Relaxed point defects in Al2S2Se (I41md)

Each is one defect in a periodic cell, named by the atoms that it adds and removes. Nearby atoms may have rearranged, and its site needn't be the most stable one. Unless it was free, the lattice is the bulk crystal's, which may come from another functional.

P in place of one S atom (Al20PS19Se10, charge +1), relaxed in r2SCAN+rVV10:
50
Lattice="0 0 -10.3222 10.2363 3.4121 -5.1611 3.4121 -10.2363 -5.1611" pbc="T T T"
Al 11.732 -3.304 -18.077
S 10.22 -5.025 -17.839
Al 10.174 -5.246 -15.608
Al 10.231 -1.46 -15.564
S 8.503 -6.794 -15.277
S 11.861 -6.816 -15.261
S 8.588 0.102 -15.184
Al 10.275 1.645 -15.226
S 5.068 -6.859 -15.147
Se 10.228 -3.377 -14.198
Se 3.421 -10.225 -13.73
Al 11.743 -6.681 -13.06
Al 8.245 -6.813 -13.027
Al 5.403 -0.01 -13.027
Al 5.233 -6.792 -12.89
Al 8.41 -0.001 -12.915
S 6.759 -8.523 -12.713
S 6.894 -1.704 -12.673
S 6.878 1.706 -12.687
S 6.768 -5.115 -12.646
Se 10.051 -6.855 -11.535
Se 3.358 -6.785 -11.496
Se 3.589 -0.001 -11.544
Se 10.287 -0.03 -11.529
Al 6.904 -8.732 -10.482
Al 6.843 -4.963 -10.384
Al 6.81 -1.888 -10.409
Al 6.747 1.876 -10.439
S 5.146 -3.45 -10.061
S 8.504 -3.403 -10.064
S 1.695 -3.352 -10.048
S 11.948 -3.421 -10.005
Se 6.869 -6.89 -9.036
Se 6.788 0.01 -9.033
Al 1.913 -3.492 -7.785
Al 4.974 -3.482 -7.803
Al 8.677 -3.344 -7.807
S 3.439 -5.202 -7.489
S 3.439 -1.8 -7.492
S 10.191 -1.611 -7.501
P 3.394 -8.999 -7.151
S 10.256 2.352 -7.14
Se 6.827 -3.428 -6.383
Al 3.409 -5.326 -5.217
Al 3.466 -1.592 -5.247
S 5.147 -0.046 -4.959
Al 3.382 -8.407 -4.87
S 1.779 -0.024 -4.946
Se 3.411 -3.44 -3.832
Al 1.907 0.224 -2.752
